Relaxed structures from a DFT study of the (22-43)[1-100] symmetric tilt grain boundary in hcp Hf

They can include metastable forms and reference structures, such as a clean host or a free molecule. Learned potentials proposed many of the starting structures, and made any amorphous part.

One form of the boundary (Hf68), relaxed in r2SCAN:
68
Lattice="5.54 0 0 -2.77 11.1753 0 0 0 24.9261" pbc="T T T"
Hf 2.304 10.433 0.399
Hf 0.435 2.181 0.883
Hf -0.477 5.13 1.148
Hf 0.494 8.071 1.334
Hf -0.406 11.118 1.803
Hf 3.258 2.804 2.444
Hf 2.337 5.767 2.57
Hf 3.284 8.758 2.682
Hf -0.139 0.717 3.593
Hf 0.502 3.63 3.761
Hf -0.476 6.562 3.905
Hf 0.698 9.537 3.977
Hf 2.615 1.21 5.37
Hf 3.224 4.27 5.37
Hf 2.292 7.149 5.37
Hf -1.989 9.763 5.37
Hf -0.476 6.562 6.835
Hf 0.698 9.537 6.763
Hf 0.502 3.63 6.978
Hf -0.139 0.717 7.146
Hf 3.284 8.758 8.057
Hf 2.337 5.767 8.169
Hf 3.258 2.804 8.296
Hf -0.406 11.118 8.937
Hf 0.494 8.071 9.406
Hf -0.477 5.13 9.592
Hf 0.435 2.181 9.857
Hf 2.304 10.433 10.341
Hf 3.221 7.396 10.811
Hf 2.306 4.436 10.956
Hf 3.22 1.491 11.394
Hf -0.45 9.684 11.809
Hf 0.464 6.74 12.247
Hf -0.451 3.78 12.391
Hf 0.466 0.742 12.862
Hf 2.335 8.994 13.346
Hf 3.247 6.045 13.611
Hf 2.276 3.105 13.797
Hf 3.176 0.057 14.266
Hf -0.488 8.371 14.907
Hf 0.433 5.408 15.033
Hf -0.514 2.417 15.146
Hf 2.909 10.459 16.056
Hf 2.268 7.546 16.224
Hf 2.072 1.638 16.44
Hf 3.246 4.613 16.368
Hf 4.759 1.413 17.833
Hf 0.478 4.027 17.833
Hf -0.454 6.906 17.833
Hf 0.155 9.965 17.833
Hf 2.072 1.638 19.226
Hf 3.246 4.613 19.298
Hf 2.268 7.546 19.441
Hf 2.909 10.459 19.609
Hf -0.514 2.417 20.52
Hf 0.433 5.408 20.632
Hf -0.488 8.371 20.759
Hf 3.176 0.057 21.4
Hf 2.276 3.105 21.869
Hf 3.247 6.045 22.055
Hf 2.335 8.994 22.32
Hf 0.466 0.742 22.804
Hf -0.451 3.78 23.275
Hf 0.464 6.74 23.419
Hf -0.45 9.684 23.857
Hf 3.22 1.491 24.272
Hf 2.306 4.436 24.71
Hf 3.221 7.396 24.854

One form of the boundary (Hf68), relaxed in r2SCAN:
68
Lattice="5.54 0 0 -2.77 11.1753 0 0 0 24.8683" pbc="T T T"
Hf 2.268 10.795 0.305
Hf 0.459 2.526 0.76
Hf -0.489 5.448 1.048
Hf 0.546 8.392 1.161
Hf 2.309 0.232 1.627
Hf 3.163 3.057 2.312
Hf 2.376 6.058 2.438
Hf 3.207 9.03 2.533
Hf 0.116 1.317 3.592
Hf -0.385 7.287 3.85
Hf 0.382 4.309 3.858
Hf 0.874 10.068 3.887
Hf -1.896 10.068 5.135
Hf 3.152 4.309 5.165
Hf 2.385 7.287 5.173
Hf 2.886 1.317 5.431
Hf 0.437 9.03 6.489
Hf -0.394 6.058 6.585
Hf 0.393 3.057 6.711
Hf 5.079 0.232 7.396
Hf 3.316 8.392 7.861
Hf 2.281 5.448 7.975
Hf 3.229 2.526 8.262
Hf -0.502 10.795 8.718
Hf 0.51 7.73 9.199
Hf -0.449 4.798 9.393
Hf 0.451 1.864 9.8
Hf 2.329 10.063 10.246
Hf 3.215 7.045 10.616
Hf 2.325 4.13 10.841
Hf 3.211 1.112 11.211
Hf -0.451 9.312 11.657
Hf 0.449 6.378 12.064
Hf -0.51 3.445 12.258
Hf 0.502 0.38 12.739
Hf 2.311 8.649 13.195
Hf 3.259 5.727 13.482
Hf 2.224 2.784 13.596
Hf 0.461 10.943 14.061
Hf -0.393 8.119 14.746
Hf 0.394 5.118 14.872
Hf -0.437 2.146 14.968
Hf 2.654 9.859 16.026
Hf 1.896 1.107 16.322
Hf 3.155 3.888 16.284
Hf 2.388 6.867 16.292
Hf 4.666 1.107 17.57
Hf 0.385 3.888 17.607
Hf -0.382 6.867 17.599
Hf -0.116 9.859 17.865
Hf 2.333 2.146 18.924
Hf 3.164 5.118 19.019
Hf 2.377 8.119 19.145
Hf -2.309 10.943 19.83
Hf -0.546 2.784 20.296
Hf 0.489 5.727 20.409
Hf -0.459 8.649 20.697
Hf 3.272 0.38 21.152
Hf 2.26 3.445 21.633
Hf 3.219 6.378 21.827
Hf 2.319 9.312 22.234
Hf 0.441 1.112 22.681
Hf -0.445 4.13 23.051
Hf 0.445 7.045 23.275
Hf -0.441 10.063 23.645
Hf 3.221 1.864 24.091
Hf 2.321 4.798 24.498
Hf 3.28 7.73 24.692

One form of the boundary (Hf140), relaxed in r2SCAN:
140
Lattice="11.0799 0 0 2.77 11.1753 0 0 0 25.5975" pbc="T T T"
Hf 7.838 10.33 0.152
Hf 13.363 10.353 0.239
Hf 6.01 2.254 0.645
Hf 11.542 2.247 0.717
Hf 5.017 5.133 1.066
Hf 10.583 5.112 1.124
Hf 11.514 8.048 1.293
Hf 5.988 8.091 1.285
Hf 10.589 11.023 1.555
Hf 5.037 11.059 1.592
Hf 8.686 2.8 2.329
Hf 3.086 2.797 2.454
Hf 7.812 5.788 2.499
Hf 2.267 5.737 2.557
Hf 3.183 8.737 2.679
Hf 8.746 8.685 2.665
Hf 5.251 0.491 2.826
Hf 10.786 0.57 3.041
Hf 5.774 3.69 3.718
Hf 11.414 3.565 3.86
Hf 5.015 6.634 3.896
Hf 10.579 6.57 3.919
Hf 6.014 9.628 3.993
Hf 11.559 9.613 3.974
Hf 7.288 1.413 4.823
Hf 4.363 1.523 5.148
Hf 3.017 4.341 5.43
Hf 8.557 4.341 5.413
Hf 2.235 7.279 5.433
Hf 7.775 7.279 5.41
Hf 3.187 10.028 5.405
Hf 8.727 10.028 5.438
Hf 9.903 1.523 5.695
Hf 1.749 1.413 6.019
Hf 5.039 6.57 6.923
Hf 10.555 6.634 6.947
Hf 6.019 9.613 6.869
Hf 11.554 9.628 6.85
Hf 5.874 3.565 6.982
Hf 11.314 3.69 7.125
Hf 5.246 0.57 7.801
Hf 10.791 0.491 8.017
Hf 3.206 8.685 8.178
Hf 8.723 8.737 8.163
Hf 7.807 5.737 8.286
Hf 2.272 5.788 8.343
Hf 8.626 2.797 8.388
Hf 3.146 2.8 8.513
Hf 5.049 11.023 9.288
Hf 10.576 11.059 9.251
Hf 5.974 8.048 9.55
Hf 11.528 8.091 9.557
Hf 5.043 5.112 9.719
Hf 10.557 5.133 9.777
Hf 6.002 2.247 10.125
Hf 11.55 2.254 10.197
Hf 7.823 10.353 10.604
Hf 13.378 10.33 10.69
Hf 8.746 7.371 10.942
Hf 3.217 7.367 10.969
Hf 7.873 4.448 11.206
Hf 2.338 4.466 11.21
Hf 3.231 1.542 11.561
Hf 8.8 1.535 11.553
Hf 5.079 9.633 12.081
Hf 10.59 9.641 12.089
Hf 5.972 6.71 12.432
Hf 11.516 6.728 12.435
Hf 5.093 3.808 12.673
Hf 10.644 3.804 12.699
Hf 0.487 0.823 13.038
Hf 6.012 0.846 12.951
Hf 7.84 8.921 13.444
Hf 2.308 8.928 13.516
Hf 8.833 6.042 13.864
Hf 3.267 6.064 13.922
Hf 2.336 3.127 14.091
Hf 7.862 3.085 14.084
Hf 8.813 0.117 14.39
Hf 3.261 0.152 14.354
Hf 5.164 8.375 15.128
Hf 6.037 5.387 15.298
Hf 10.763 8.378 15.253
Hf 11.583 5.438 15.356
Hf 10.667 2.439 15.478
Hf 5.104 2.49 15.463
Hf 8.599 10.685 15.624
Hf 3.064 10.606 15.84
Hf 8.076 7.485 16.516
Hf 8.835 4.541 16.695
Hf 3.271 4.605 16.718
Hf 2.436 7.611 16.659
Hf 7.836 1.548 16.791
Hf 2.291 1.562 16.772
Hf 6.561 9.762 17.622
Hf 9.487 9.652 17.947
Hf 5.123 1.147 18.237
Hf 10.663 1.147 18.203
Hf 6.075 3.896 18.208
Hf 11.615 3.896 18.232
Hf 5.292 6.834 18.211
Hf 10.832 6.834 18.229
Hf 3.947 9.652 18.494
Hf 12.101 9.762 18.818
Hf 2.296 1.548 19.649
Hf 7.831 1.562 19.668
Hf 3.295 4.541 19.746
Hf 8.811 4.605 19.722
Hf 7.976 7.611 19.781
Hf 2.536 7.485 19.924
Hf 8.604 10.606 20.6
Hf 3.059 10.685 20.816
Hf 5.127 2.439 20.962
Hf 10.644 2.49 20.977
Hf 6.043 5.438 21.085
Hf 11.577 5.387 21.142
Hf 5.224 8.378 21.187
Hf 10.704 8.375 21.312
Hf 3.273 0.117 22.05
Hf 8.801 0.152 22.087
Hf 7.876 3.127 22.349
Hf 2.322 3.085 22.356
Hf 8.807 6.064 22.518
Hf 3.293 6.042 22.576
Hf 7.848 8.928 22.924
Hf 2.3 8.921 22.996
Hf 6.027 0.823 23.402
Hf 0.472 0.846 23.489
Hf 5.104 3.804 23.741
Hf 10.633 3.808 23.767
Hf 5.976 6.728 24.005
Hf 11.512 6.71 24.008
Hf 5.05 9.641 24.351
Hf 10.619 9.633 24.359
Hf 3.26 1.535 24.887
Hf 8.771 1.542 24.879
Hf 2.334 4.448 25.234
Hf 7.878 4.466 25.231
Hf 3.206 7.371 25.498
Hf 8.757 7.367 25.471

One form of the boundary (Hf74), relaxed in r2SCAN:
74
Lattice="5.54 0 0 -2.77 11.1753 0 0 0 27.1256" pbc="T T T"
Hf -1.628 8.906 0.029
Hf 0.217 0.648 0.144
Hf 1.171 3.598 0.439
Hf 0.246 6.648 0.968
Hf 1.164 9.586 1.494
Hf 2.936 1.303 1.561
Hf 3.948 4.286 1.817
Hf 3.006 7.287 2.501
Hf 0.119 1.959 2.815
Hf -1.63 10.265 3.005
Hf 1.072 4.87 3.268
Hf 0.205 7.98 3.964
Hf 2.923 2.742 4.121
Hf 1.186 11.042 4.518
Hf -1.394 5.662 4.92
Hf -0.005 3.005 5.547
Hf 2.764 8.536 5.55
Hf 1.383 5.674 6.158
Hf -1.196 11.064 6.571
Hf 2.616 2.764 6.961
Hf -0.187 8.013 7.104
Hf -1.075 4.897 7.819
Hf 1.625 10.294 8.084
Hf -0.121 1.986 8.278
Hf 2.53 7.314 8.577
Hf 1.591 4.312 9.267
Hf 2.602 1.331 9.53
Hf -1.165 9.609 9.585
Hf -0.246 6.677 10.115
Hf 4.368 3.625 10.648
Hf 5.325 0.675 10.947
Hf 1.629 8.931 11.055
Hf 2.55 5.972 11.602
Hf 1.634 2.94 12.076
Hf 2.571 0.013 12.324
Hf -1.136 8.262 12.573
Hf -0.22 5.232 13.043
Hf 4.398 2.269 13.592
Hf 2.553 10.527 13.706
Hf 1.599 7.577 14.001
Hf 2.524 4.527 14.531
Hf 1.606 1.59 15.057
Hf -0.166 9.872 15.124
Hf -1.178 6.889 15.38
Hf -0.236 3.889 16.064
Hf 2.651 9.217 16.378
Hf 4.399 0.91 16.567
Hf 1.698 6.306 16.831
Hf 2.565 3.196 17.527
Hf -0.153 8.433 17.684
Hf 1.584 0.134 18.081
Hf 4.164 5.513 18.483
Hf 0.006 2.64 19.113
Hf 2.775 8.17 19.109
Hf 1.387 5.502 19.721
Hf 3.966 0.111 20.133
Hf 0.154 8.411 20.524
Hf 2.957 3.162 20.667
Hf 3.845 6.279 21.381
Hf 1.145 0.881 21.646
Hf 2.891 9.189 21.841
Hf 0.24 3.862 22.14
Hf 1.179 6.864 22.83
Hf 3.935 1.566 23.148
Hf 0.168 9.844 23.093
Hf 3.016 4.499 23.678
Hf -1.599 7.551 24.211
Hf -2.555 10.501 24.51
Hf 1.141 2.244 24.618
Hf 0.22 5.203 25.165
Hf 1.136 8.236 25.639
Hf 0.199 11.163 25.886
Hf 3.906 2.913 26.136
Hf 2.99 5.943 26.606

One form of the boundary (Hf70), relaxed in r2SCAN:
70
Lattice="5.54 0 0 -2.77 11.1753 0 0 0 25.6094" pbc="T T T"
Hf 2.14 10.399 0.299
Hf 0.312 2.282 0.791
Hf -0.623 5.168 1.168
Hf 0.327 8.11 1.374
Hf -0.661 11.083 1.714
Hf 2.991 2.889 2.36
Hf 2.167 5.833 2.614
Hf 3.085 8.748 2.762
Hf 5.003 0.582 3.066
Hf 0.115 3.693 3.885
Hf -0.611 6.646 3.993
Hf 0.412 9.592 4.097
Hf 1.691 1.463 4.905
Hf 2.978 4.35 5.521
Hf 2.224 7.278 5.506
Hf -2.345 10.023 5.509
Hf 4.354 1.483 5.728
Hf -0.412 6.544 7.025
Hf 0.56 9.651 6.97
Hf 0.408 3.539 7.149
Hf -0.049 0.504 8.02
Hf 3.309 8.664 8.251
Hf 2.363 5.701 8.407
Hf 3.228 2.72 8.474
Hf -0.322 10.999 9.415
Hf 0.565 8.021 9.631
Hf -0.393 5.073 9.829
Hf 0.622 2.206 10.292
Hf 2.448 10.294 10.741
Hf 3.346 7.324 11.042
Hf 2.482 4.412 11.302
Hf 3.411 1.491 11.674
Hf -0.307 9.594 12.191
Hf 0.579 6.666 12.505
Hf -0.316 3.76 12.79
Hf 0.63 0.776 13.104
Hf 2.458 8.893 13.596
Hf 3.393 6.007 13.972
Hf 2.443 3.065 14.178
Hf 3.431 0.092 14.518
Hf -0.221 8.287 15.165
Hf 0.603 5.342 15.419
Hf -0.315 2.427 15.566
Hf -2.233 10.593 15.871
Hf 2.655 7.483 16.69
Hf 3.381 4.529 16.798
Hf 2.358 1.584 16.901
Hf 1.079 9.712 17.709
Hf 5.115 1.152 18.314
Hf 0.546 3.897 18.311
Hf -0.208 6.826 18.326
Hf -1.584 9.692 18.533
Hf 2.21 1.524 19.774
Hf 3.182 4.632 19.83
Hf 2.362 7.636 19.953
Hf 2.819 10.671 20.825
Hf -0.539 2.511 21.056
Hf 0.407 5.474 21.212
Hf -0.458 8.456 21.279
Hf 3.092 0.176 22.219
Hf 2.205 3.154 22.436
Hf 3.163 6.102 22.633
Hf 2.148 8.969 23.097
Hf 0.322 0.881 23.546
Hf -0.576 3.851 23.846
Hf 0.288 6.764 24.106
Hf -0.641 9.684 24.478
Hf 3.077 1.582 24.995
Hf 2.191 4.51 25.31
Hf 3.086 7.415 25.594

The cleaved cell (Hf68, net moment 2.4 μB), relaxed in r2SCAN:
68
Lattice="5.54 0 0 -2.77 11.1753 0 0 0 37.8678" pbc="T T F"
Hf 5.212 0.275 7.039
Hf 3.224 8.461 7.302
Hf 2.357 5.516 7.618
Hf 3.196 2.355 7.939
Hf -0.489 10.645 8.248
Hf 0.575 7.746 8.575
Hf -0.488 4.866 8.829
Hf 0.567 1.877 9.32
Hf 2.351 10.107 9.69
Hf 3.28 7.146 10.001
Hf 2.411 4.19 10.251
Hf 3.23 1.122 10.705
Hf -0.36 9.317 11.135
Hf 0.493 6.379 11.454
Hf -0.467 3.458 11.707
Hf 0.551 0.365 12.237
Hf 2.344 8.645 12.685
Hf 3.313 5.748 12.908
Hf 2.253 2.819 13.042
Hf 0.518 10.964 13.54
Hf -0.375 8.141 14.169
Hf 0.445 5.163 14.299
Hf -0.395 2.203 14.416
Hf 2.706 9.902 15.489
Hf 3.188 3.935 15.727
Hf 2.448 6.927 15.703
Hf 1.927 1.151 15.773
Hf 4.696 1.159 17.008
Hf 0.422 3.942 17.046
Hf -0.322 6.921 17.055
Hf -0.064 9.905 17.312
Hf 2.366 2.204 18.364
Hf 3.215 5.166 18.471
Hf 2.42 8.152 18.589
Hf -2.266 10.976 19.256
Hf -0.509 2.827 19.723
Hf 0.538 5.779 19.857
Hf -0.413 8.691 20.132
Hf 3.317 0.412 20.587
Hf 2.305 3.492 21.071
Hf 3.257 6.437 21.285
Hf 2.381 9.35 21.677
Hf 0.489 1.152 22.091
Hf -0.409 4.195 22.46
Hf 0.481 7.137 22.75
Hf -0.396 10.105 23.119
Hf 3.291 1.889 23.522
Hf 2.352 4.868 23.908
Hf 3.293 7.816 24.22
Hf 2.345 10.769 24.594
Hf 0.529 2.552 24.944
Hf -0.422 5.515 25.3
Hf 0.516 8.47 25.627
Hf 2.366 0.257 26.013
Hf 3.266 3.203 26.435
Hf 2.412 6.209 26.752
Hf 3.238 9.192 27.106
Hf 5.198 1.012 27.53
Hf 0.532 4.002 27.869
Hf -0.411 6.978 28.195
Hf 0.567 9.928 28.517
Hf 2.274 1.693 28.994
Hf 3.351 4.589 29.269
Hf 2.306 7.516 29.607
Hf -2.342 10.4 29.894
Hf -0.417 2.34 30.194
Hf 0.453 5.331 30.562
Hf -0.293 8.333 30.829

The cleaved cell (Hf68, net moment 2.3 μB), relaxed in r2SCAN:
68
Lattice="5.54 0 0 -2.77 11.1753 0 0 0 37.8678" pbc="T T F"
Hf 0.394 3.267 6.862
Hf 5.155 0.256 7.148
Hf 3.291 8.458 7.526
Hf 2.432 5.366 7.755
Hf 3.336 2.468 8.083
Hf -0.512 10.708 8.42
Hf 0.598 7.83 8.677
Hf -0.479 4.912 9.145
Hf 0.502 1.915 9.491
Hf 2.321 10.119 9.854
Hf 3.168 7.136 10.19
Hf 2.366 4.178 10.521
Hf 3.201 1.12 10.907
Hf -0.403 9.291 11.274
Hf 0.477 6.408 11.725
Hf -0.482 3.458 11.946
Hf 0.535 0.368 12.419
Hf 2.336 8.66 12.875
Hf 3.293 5.753 13.106
Hf 2.242 2.814 13.275
Hf 0.487 10.955 13.705
Hf -0.385 8.152 14.398
Hf 0.403 5.149 14.525
Hf -0.408 2.166 14.64
Hf 2.675 9.897 15.68
Hf 2.433 6.914 15.903
Hf 1.931 1.122 15.98
Hf 3.183 3.909 15.955
Hf 4.692 1.136 17.232
Hf 0.415 3.916 17.256
Hf -0.337 6.895 17.262
Hf -0.085 9.879 17.521
Hf 2.353 2.186 18.578
Hf 3.2 5.15 18.683
Hf 2.405 8.139 18.791
Hf -2.271 10.956 19.477
Hf -0.517 2.808 19.935
Hf 0.528 5.753 20.074
Hf -0.419 8.665 20.343
Hf 3.304 0.39 20.797
Hf 2.301 3.472 21.289
Hf 3.243 6.421 21.488
Hf 2.363 9.337 21.89
Hf 0.482 1.144 22.313
Hf -0.435 4.178 22.683
Hf 0.471 7.106 22.973
Hf -0.416 10.076 23.321
Hf 3.289 1.853 23.736
Hf 2.341 4.836 24.092
Hf 3.288 7.774 24.418
Hf 2.349 10.733 24.807
Hf 0.498 2.528 25.161
Hf -0.41 5.476 25.565
Hf 0.478 8.464 25.825
Hf 2.366 0.283 26.239
Hf 3.235 3.239 26.684
Hf 2.313 6.201 26.964
Hf -2.267 9.187 27.299
Hf 5.128 0.969 27.692
Hf 0.559 3.879 28.191
Hf -0.43 6.846 28.374
Hf 0.565 9.825 28.644
Hf 2.475 1.547 29.125
Hf 3.273 4.674 29.389
Hf 2.306 7.533 29.839
Hf -2.424 10.423 30.035
Hf 0.426 5.373 30.81
Hf -0.335 8.287 31.006
